Relaxed structures: F-43m SiGe(110) on R-3m NaInS2(10-14)

3 cells of SiGe(110) on 2 of NaInS2(10-14), with [1-10] along [1-210]; the film is strained by −2.6% and −4.8% in the plane and +2.8% along its normal. The learned potential PET-MAD placed the film on the substrate, for up to three pairs of terminations. DFT then relaxed up to 6 Å on each side of the interface, with the rest of the substrate held and the rest of the film rigid, and the same atoms of each slab alone.

The interface (Ge36H6In14Na14S28Si36), relaxed in r2SCAN+rVV10:
134
Lattice="3.8076 0 0 0 15.8037 0 0 0 56" pbc="T T F"
S 1.908 6.941 6.699
S 1.908 14.843 6.699
Na 0.003 4.764 6.859
Na 0.003 12.666 6.859
S 1.902 2.556 6.997
S 1.902 10.458 6.997
In 0.003 0.693 7.134
In 0.003 8.595 7.134
In 1.904 2.686 9.647
Na 1.904 6.601 9.608
In 1.904 10.588 9.647
Na 1.904 14.502 9.608
S 0 0.837 9.67
S 0 4.488 9.739
S 0 8.739 9.67
S 0 12.389 9.739
S 1.904 2.686 12.306
S 1.904 10.588 12.306
Na 0 0.563 12.405
In 0 4.514 12.405
Na 0 8.465 12.405
In 0 12.416 12.405
S 1.904 6.342 12.504
S 1.904 14.243 12.504
S 0 4.521 15.046
S 0 12.422 15.046
Na 1.904 2.398 15.145
In 1.904 6.348 15.145
Na 1.904 10.299 15.145
In 1.904 14.25 15.145
S 0 0.275 15.243
S 0 8.176 15.243
S 1.904 6.355 17.786
S 1.904 14.257 17.786
In 0 0.281 17.885
Na 0 4.232 17.885
In 0 8.183 17.885
Na 0 12.134 17.885
S 1.904 2.109 17.983
S 1.904 10.011 17.983
S 0 8.151 20.416
In 1.904 9.995 20.511
S 0 0.285 20.605
Na 1.904 13.897 20.562
In 1.904 2.145 20.653
S 0 11.931 20.728
Na 1.904 6.147 20.797
S 0.001 3.896 21.162
S 1.905 9.833 22.951
In 0.001 11.522 23.34
Na 0 15.431 23.325
Na 0.001 8.106 23.64
S 1.905 6.221 23.652
S 1.905 2.124 23.927
In 0.001 3.963 23.871
S 1.905 13.273 24.123
Si 1.905 6.388 25.877
Ge 0.001 10.812 25.974
Ge 0.001 15.756 26.04
Si 1.905 1.32 26.072
Si 1.905 12.204 26.133
Ge 0.001 5.104 26.234
Ge 1.905 8.014 27.789
Si 0.001 9.41 27.88
Ge 1.905 2.688 28.052
Ge 1.905 13.417 28.14
Si 0.001 14.758 28.147
Si 0.001 4.012 28.264
Si 1.905 6.824 29.951
Ge 0.001 10.599 29.995
Si 1.905 11.988 30.037
Ge 0.001 0.159 30.137
Si 1.905 1.475 30.082
Ge 0.001 5.458 30.109
Ge 1.905 2.756 32.059
Si 0.001 4.12 32.059
Ge 1.905 8.024 32.059
Si 0.001 9.387 32.059
Ge 1.905 13.292 32.059
Si 0.001 14.655 32.059
Ge 0.001 0.122 34.07
Si 1.905 1.486 34.07
Ge 0.001 5.39 34.07
Si 1.905 6.754 34.07
Ge 0.001 10.658 34.07
Si 1.905 12.021 34.07
Ge 1.905 2.756 36.081
Si 0.001 4.12 36.08
Ge 1.905 8.024 36.081
Si 0.001 9.387 36.08
Ge 1.905 13.292 36.081
Si 0.001 14.655 36.08
Ge 0.001 0.122 38.092
Si 1.905 1.486 38.091
Ge 0.001 5.39 38.092
Si 1.905 6.754 38.091
Ge 0.001 10.658 38.092
Si 1.905 12.021 38.091
Ge 1.905 2.756 40.102
Si 0.001 4.12 40.102
Ge 1.905 8.024 40.102
Si 0.001 9.387 40.102
Ge 1.905 13.292 40.102
Si 0.001 14.655 40.102
Ge 0.001 0.122 42.113
Si 1.905 1.486 42.113
Ge 0.001 5.39 42.113
Si 1.905 6.754 42.113
Ge 0.001 10.658 42.113
Si 1.905 12.021 42.113
Ge 1.907 2.759 44.117
Si 0.003 4.121 44.12
Ge 1.907 8.027 44.117
Si 0.003 9.389 44.12
Ge 1.907 13.295 44.117
Si 0.003 14.657 44.12
Ge 0.005 0.124 46.123
Si 1.908 1.498 46.129
Ge 0.005 5.392 46.123
Si 1.908 6.766 46.129
Ge 0.005 10.66 46.123
Si 1.908 12.034 46.129
Ge 1.908 2.774 48.127
Si 0.005 4.133 48.134
Ge 1.908 8.042 48.127
Si 0.005 9.4 48.134
Ge 1.908 13.31 48.127
Si 0.005 14.668 48.134
H 1.909 1.805 49.315
H 0.006 5.088 49.279
H 1.909 7.072 49.315
H 0.006 10.356 49.279
H 1.909 12.34 49.315
H 0.006 15.624 49.279

The strained slab of F-43m SiGe(110) alone (Ge36H6Si36), relaxed in r2SCAN+rVV10:
78
Lattice="3.8076 0 0 0 15.8037 0 0 0 38.4" pbc="T T F"
Ge 0.202 5.095 7.366
Ge 3.553 10.33 7.354
Ge 0.069 15.623 7.366
Si 1.989 1.003 8.192
Si 2.128 6.283 8.187
Si 1.615 11.51 8.194
Si 3.787 4.172 9.663
Si 0.143 9.454 9.664
Si 3.686 14.691 9.658
Ge 1.893 2.76 9.771
Ge 2.037 8.037 9.769
Ge 1.782 13.277 9.767
Ge 3.767 0.111 11.732
Ge 0.032 5.388 11.737
Ge 0.01 10.656 11.743
Si 1.869 1.49 11.794
Si 1.94 6.767 11.792
Si 1.904 12.032 11.796
Ge 1.903 2.774 13.782
Si 3.807 4.137 13.781
Ge 1.903 8.042 13.782
Si 3.807 9.405 13.781
Ge 1.903 13.31 13.782
Si 3.807 14.673 13.781
Ge 3.807 0.14 15.792
Si 1.903 1.503 15.792
Ge 3.807 5.408 15.792
Si 1.903 6.771 15.792
Ge 3.807 10.676 15.792
Si 1.903 12.039 15.792
Ge 1.903 2.774 17.803
Si 3.807 4.137 17.803
Ge 1.903 8.042 17.803
Si 3.807 9.405 17.803
Ge 1.903 13.31 17.803
Si 3.807 14.673 17.803
Ge 3.807 0.14 19.814
Si 1.903 1.503 19.813
Ge 3.807 5.408 19.814
Si 1.903 6.771 19.813
Ge 3.807 10.676 19.814
Si 1.903 12.039 19.813
Ge 1.903 2.774 21.825
Si 3.807 4.137 21.824
Ge 1.903 8.042 21.825
Si 3.807 9.405 21.824
Ge 1.903 13.31 21.825
Si 3.807 14.673 21.824
Ge 3.807 0.14 23.835
Si 1.903 1.503 23.835
Ge 3.807 5.408 23.835
Si 1.903 6.771 23.835
Ge 3.807 10.676 23.835
Si 1.903 12.039 23.835
Ge 1.905 2.776 25.839
Si 0.001 4.138 25.843
Ge 1.905 8.044 25.839
Si 0.001 9.406 25.843
Ge 1.905 13.312 25.839
Si 0.001 14.674 25.843
Ge 0.003 0.141 27.845
Ge 0.003 5.409 27.845
Ge 0.003 10.677 27.845
Si 1.906 1.516 27.851
Si 1.906 6.784 27.851
Si 1.906 12.051 27.851
Ge 1.906 2.792 29.849
Ge 1.906 8.059 29.849
Ge 1.906 13.327 29.849
Si 0.003 4.15 29.856
Si 0.003 9.418 29.856
Si 0.003 14.686 29.856
H 1.907 1.822 31.038
H 0.004 5.106 31.002
H 1.907 7.09 31.038
H 0.004 10.373 31.002
H 1.907 12.358 31.038
H 0.004 15.641 31.002
